Relaxed surfaces of LaAgBa2Ti4O12 (I4/mmm)

Miller indices refer to the conventional cell with roughly a = 7.8 Å, c = 7.8 Å. A slab's termination, or an adsorbate's site, needn't be the most stable one. Unless it was free, the lattice is the bulk crystal's, which may come from another functional.

A (112) slab (4 Ag, 8 Ba, 4 La, 48 O and 16 Ti atoms), relaxed in r2SCAN with the first 25 atoms held:
80
Lattice="6.8246 0 0 0 11.1523 0 0 0 28.6757" pbc="T T F"
O 2.435 0 12.013
O 0.013 1.374 12.699
O 0.002 4.202 12.716
O 0.002 6.95 12.716
O 0.013 9.778 12.699
Ti 1.163 0 13.523
La 4.575 0 13.523
O 4.575 2.619 13.523
Ti 1.163 5.576 13.523
Ag 4.575 5.576 13.523
O 4.575 8.533 13.523
O 2.312 1.374 14.346
O 2.324 4.202 14.33
O 2.324 6.95 14.33
O 2.312 9.778 14.346
O 6.715 0 15.033
Ba 0.028 2.788 15.13
Ti 3.441 2.788 15.13
Ba 0.028 8.364 15.13
Ti 3.441 8.364 15.13
O 0.167 5.576 15.228
O 4.558 1.374 15.93
O 4.569 4.202 15.914
O 4.569 6.95 15.914
O 4.558 9.778 15.93
O 0.36 2.715 7.477
O 0.361 8.438 7.477
Ba 4.787 2.715 8.409
Ba 4.787 8.437 8.408
O 4.856 0 8.894
Ti 1.284 2.759 8.915
O 4.882 5.577 8.92
Ti 1.284 8.393 8.915
O 2.397 4.208 9.276
O 2.395 6.942 9.276
O 2.428 1.38 9.371
O 2.43 9.77 9.371
Ti 3.569 0 10.118
Ti 3.511 5.576 10.085
O 6.82 2.986 10.226
O 6.819 8.168 10.226
Ag 0.002 0.001 10.416
La 6.703 5.577 10.608
O 4.595 1.419 11.151
O 4.583 4.189 11.152
O 4.583 6.965 11.151
O 4.595 9.735 11.152
O 2.097 5.576 11.79
Ba 2.315 2.786 11.935
Ti 5.619 2.761 11.932
Ba 2.315 8.366 11.935
Ti 5.619 8.392 11.932
Ag 2.266 0.051 16.625
La 2.368 5.561 16.567
Ti 5.784 0.023 16.675
O 2.347 2.984 16.716
O 2.317 8.177 16.72
Ti 5.776 5.558 16.765
O 0.092 1.306 17.51
O 6.812 4.181 17.578
O 6.811 6.963 17.578
O 0.022 9.792 17.577
O 4.642 0.026 18.348
O 4.353 5.579 18.261
Ba 4.484 8.378 18.271
Ba 4.514 2.833 18.387
Ti 1.025 8.296 18.527
Ti 1.043 2.836 18.587
O 2.245 4.124 19.307
O 2.248 7.051 19.255
O 2.228 9.764 19.324
O 2.278 1.409 19.365
Ti 3.375 11.14 19.679
O 6.689 2.429 19.82
Ti 3.226 5.598 19.771
La 6.724 11.147 19.788
O 6.701 8.583 19.918
Ag 5.699 7.023 20.926
O 4.638 11.076 20.92
O 4.183 5.648 21.222

A (112) slab (4 Ag, 8 Ba, 4 La, 48 O and 16 Ti atoms), relaxed in r2SCAN with the first 34 atoms held:
80
Lattice="6.8246 0 0 0 11.1523 0 0 0 30.2602" pbc="T T F"
O 0.013 1.374 12.699
O 0.002 4.202 12.716
O 0.002 6.95 12.716
O 0.013 9.778 12.699
Ti 1.163 0 13.523
La 4.575 0 13.523
O 4.575 2.619 13.523
Ti 1.163 5.576 13.523
Ag 4.575 5.576 13.523
O 4.575 8.533 13.523
O 2.312 1.374 14.346
O 2.324 4.202 14.33
O 2.324 6.95 14.33
O 2.312 9.778 14.346
O 6.715 0 15.033
Ba 0.028 2.788 15.13
Ti 3.441 2.788 15.13
Ba 0.028 8.364 15.13
Ti 3.441 8.364 15.13
O 0.167 5.576 15.228
O 4.558 1.374 15.93
O 4.569 4.202 15.914
O 4.569 6.95 15.914
O 4.558 9.778 15.93
Ag 2.307 0 16.738
Ti 5.719 0 16.738
O 2.307 2.957 16.738
La 2.307 5.576 16.738
Ti 5.719 5.576 16.738
O 2.307 8.195 16.738
O 0.055 1.374 17.545
O 0.055 9.778 17.545
O 0.044 4.202 17.561
O 0.044 6.95 17.561
O 0.457 2.626 7.513
Ba 4.883 2.915 8.413
Ti 1.393 2.501 8.933
O 5.017 5.394 8.891
O 2.562 0.957 9.112
O 2.493 3.919 9.313
O 2.309 6.656 9.496
Ti 3.621 5.605 10.053
La 0.172 5.892 10.208
O 0.093 2.693 10.25
O 0.026 8.268 10.406
Ti 3.511 0.084 10.474
Ag 6.789 11.014 10.607
O 4.477 9.736 10.879
O 4.636 1.318 11.048
O 4.606 4.033 11.111
O 4.633 6.839 11.177
Ba 2.348 8.245 11.801
Ti 5.727 8.283 11.803
O 2.404 0.008 11.912
Ti 5.737 2.918 11.944
O 2.122 5.501 11.873
Ba 2.347 2.909 11.972
O 4.477 5.584 18.348
Ti 1.144 8.494 18.316
Ba 4.535 8.485 18.289
O 4.759 11.077 18.387
Ti 1.154 2.707 18.457
Ba 4.534 2.669 18.46
O 2.248 1.263 19.084
O 2.276 9.61 19.149
O 2.246 6.894 19.212
O 2.405 4.159 19.381
Ag 0.093 5.438 19.654
Ti 3.37 5.66 19.786
O 0.031 2.692 19.855
O 6.788 8.269 20.01
La 6.71 0.315 20.052
Ti 3.261 0.029 20.207
O 4.573 1.08 20.764
O 4.388 9.495 20.947
O 4.32 6.533 21.148
Ti 5.489 8.078 21.328
O 1.865 10.971 21.37
Ba 1.998 8.491 21.847
O 6.425 8.202 22.747

A (001) slab (3 Ag, 6 Ba, 3 La, 36 O and 12 Ti atoms), relaxed in r2SCAN with the first 20 atoms held:
60
Lattice="7.8858 0 0 0 7.8858 0 0 0 25.6466" pbc="T T F"
Ti 1.971 1.971 11.845
O 3.943 2 11.835
Ti 5.914 1.971 11.845
O 2 3.943 11.835
O 5.886 3.943 11.835
Ti 1.971 5.914 11.845
O 3.943 5.886 11.835
Ti 5.914 5.914 11.845
O 1.943 0 11.854
O 5.942 0 11.854
O 0 1.943 11.854
O 0 5.942 11.854
Ag 0 0 13.812
Ba 3.943 0 13.812
O 2.091 2.091 13.812
O 5.795 2.091 13.812
Ba 0 3.943 13.812
La 3.943 3.943 13.812
O 2.091 5.795 13.812
O 5.795 5.795 13.812
O 3.943 1.952 7.843
O 1.952 3.943 7.843
O 5.934 3.943 7.843
O 3.943 5.934 7.843
O 1.918 0 7.926
O 5.968 0 7.926
O 0 1.918 7.926
O 0 5.968 7.926
Ti 2.018 2.018 8.006
Ti 5.868 2.018 8.006
Ti 2.018 5.868 8.006
Ti 5.868 5.868 8.006
La 0 0 9.533
Ag 3.943 3.943 9.691
Ba 3.943 0 9.803
O 1.913 1.913 9.833
O 5.973 1.913 9.833
Ba 0 3.943 9.803
O 1.913 5.973 9.833
O 5.973 5.973 9.833
O 1.947 0 15.737
O 5.939 0 15.737
O 0 1.947 15.737
O 0 5.939 15.737
Ti 1.971 1.971 15.846
Ti 5.915 1.971 15.846
Ti 1.971 5.915 15.846
Ti 5.915 5.915 15.846
O 3.943 1.974 15.875
O 1.974 3.943 15.875
O 5.912 3.943 15.875
O 3.943 5.912 15.875
La 0 0 17.36
Ag 3.943 3.943 17.388
O 1.768 1.768 17.726
O 6.118 1.768 17.726
O 1.768 6.118 17.726
O 6.118 6.118 17.726
Ba 3.943 0 17.808
Ba 0 3.943 17.808

A (103) slab (5 Ag, 10 Ba, 5 La, 60 O and 20 Ti atoms), relaxed in r2SCAN with the first 36 atoms held:
100
Lattice="7.8858 0 0 3.9429 12.466 0 0 0 28.2736" pbc="T T F"
O 7.886 0.016 12.228
Ag 3.943 6.225 12.246
Ba 7.886 6.225 12.246
Ti 5.914 12.458 12.246
Ti 9.857 12.458 12.246
O 7.886 12.435 12.265
O 1.852 4.241 12.906
O 6.034 4.241 12.906
O 5.942 10.591 12.878
O 9.829 10.591 12.878
Ba 3.943 2.484 13.491
La 7.886 2.484 13.491
O 3.943 8.687 13.491
Ti 5.914 8.717 13.491
O 7.886 8.747 13.491
Ti 9.857 8.717 13.491
O 1.852 0.727 14.076
O 6.034 0.727 14.076
O 5.886 6.843 14.104
O 9.885 6.843 14.104
Ti 1.971 4.975 14.736
O 3.943 4.999 14.717
Ti 5.914 4.975 14.736
Ba 3.943 11.208 14.736
Ag 7.886 11.208 14.736
O 7.886 4.952 14.754
O 1.943 3.108 15.367
O 5.942 3.108 15.367
O 5.795 9.224 15.396
O 9.977 9.224 15.396
Ti 1.971 1.234 15.98
O 3.943 1.204 15.98
Ti 5.914 1.234 15.98
O 7.886 1.264 15.981
La 3.943 7.467 15.98
Ba 7.886 7.467 15.98
O 9.219 12.146 7.636
O 6.485 12.263 7.63
O 5.811 6.473 8.014
Ba 7.828 4.766 8.416
Ti 5.737 11.153 8.634
Ti 10.01 11.097 8.673
O 3.929 11.45 8.662
La 4.052 5.119 8.948
O 6.183 9.34 8.996
O 2.147 3.308 9.084
O 5.729 3.402 9.112
O 9.532 9.302 9.062
Ba 3.977 1.265 9.282
O 3.794 7.533 9.542
Ti 6.079 7.494 9.456
O 7.904 7.244 9.592
Ag 7.852 1.218 9.939
Ti 9.853 7.581 9.854
O 1.994 5.67 10.156
O 6.164 11.713 10.381
O 9.602 11.718 10.388
O 5.743 5.673 10.536
Ti 1.981 3.626 10.886
O 7.87 3.751 10.895
Ti 5.926 3.73 10.995
O 3.902 3.762 11.047
Ba 4.003 9.862 11.04
La 7.826 9.977 11.181
O 1.893 1.826 11.535
O 6.078 8.294 11.55
O 5.971 1.831 11.56
O 9.729 8.212 11.556
O 5.859 5.655 16.508
O 1.977 5.689 16.591
O 5.875 11.917 16.621
O 9.905 11.893 16.652
Ag 7.745 3.863 17.049
O 7.912 10.005 17.07
Ba 3.999 3.821 17.199
Ti 5.963 9.968 17.31
O 3.936 9.943 17.351
Ti 9.785 10.043 17.37
O 2.064 1.929 17.845
O 5.838 1.909 17.845
O 6.015 8.161 17.821
O 9.8 8.108 18.125
O 3.92 6.357 18.236
Ti 9.766 6.124 18.372
O 7.926 6.227 18.623
La 3.935 0.103 18.668
Ti 5.799 6.246 18.777
Ba 3.963 12.255 18.781
O 6.218 10.752 19.02
O 9.566 10.766 19.049
O 5.657 4.389 19.276
O 2.209 4.488 19.261
Ag 3.988 8.538 19.397
Ti 6.138 2.608 19.53
Ti 1.774 2.664 19.5
Ba 7.756 8.754 19.845
O 7.907 2.33 19.866
O 5.308 1.293 20.294
O 2.649 1.413 20.302
O 5.73 7.152 20.259

A (110) slab (2 Ag, 4 Ba, 2 La, 24 O and 8 Ti atoms), relaxed in r2SCAN with the first 16 atoms held:
40
Lattice="6.8246 0 0 -2.2875 6.4298 0 0 0 26.9523" pbc="T T F"
Ag 0 0 12.102
Ti 3.412 0 12.102
O 4.408 1.705 12.102
Ti -1.144 3.215 12.102
La 2.269 3.215 12.102
O 0.129 4.725 12.102
O 2.251 0.807 13.476
O 0.006 2.392 13.476
O 4.531 4.038 13.476
O 2.286 5.623 13.476
O 2.269 3.215 14.721
Ti 1.134 1.607 14.89
Ba 4.547 1.607 14.89
Ba -0.009 4.822 14.89
Ti 3.403 4.822 14.89
O 0 0 15.059
O 0.188 2.303 8.159
O 2.43 5.481 8.159
Ba 4.661 1.527 9.092
Ba 0.139 4.718 9.074
O -2.058 6.268 9.296
Ti 1.074 1.572 9.489
Ti 3.416 4.891 9.489
O 2.445 3.09 9.577
O 2.555 0.6 10.522
O 4.829 3.821 10.522
O 0.17 2.246 10.9
O 2.478 5.517 10.9
O 2.39 0.732 16.18
O 4.649 3.933 16.18
O 0.151 2.292 16.394
O 2.429 5.52 16.394
La 6.72 0.074 17.577
Ti 3.12 0.239 17.759
Ag 2.012 3.396 17.843
Ti 5.357 3.41 17.759
O -0.087 4.877 17.809
O 4.753 1.462 17.943
O 1.921 1.051 18.713
O 4.191 4.268 18.713
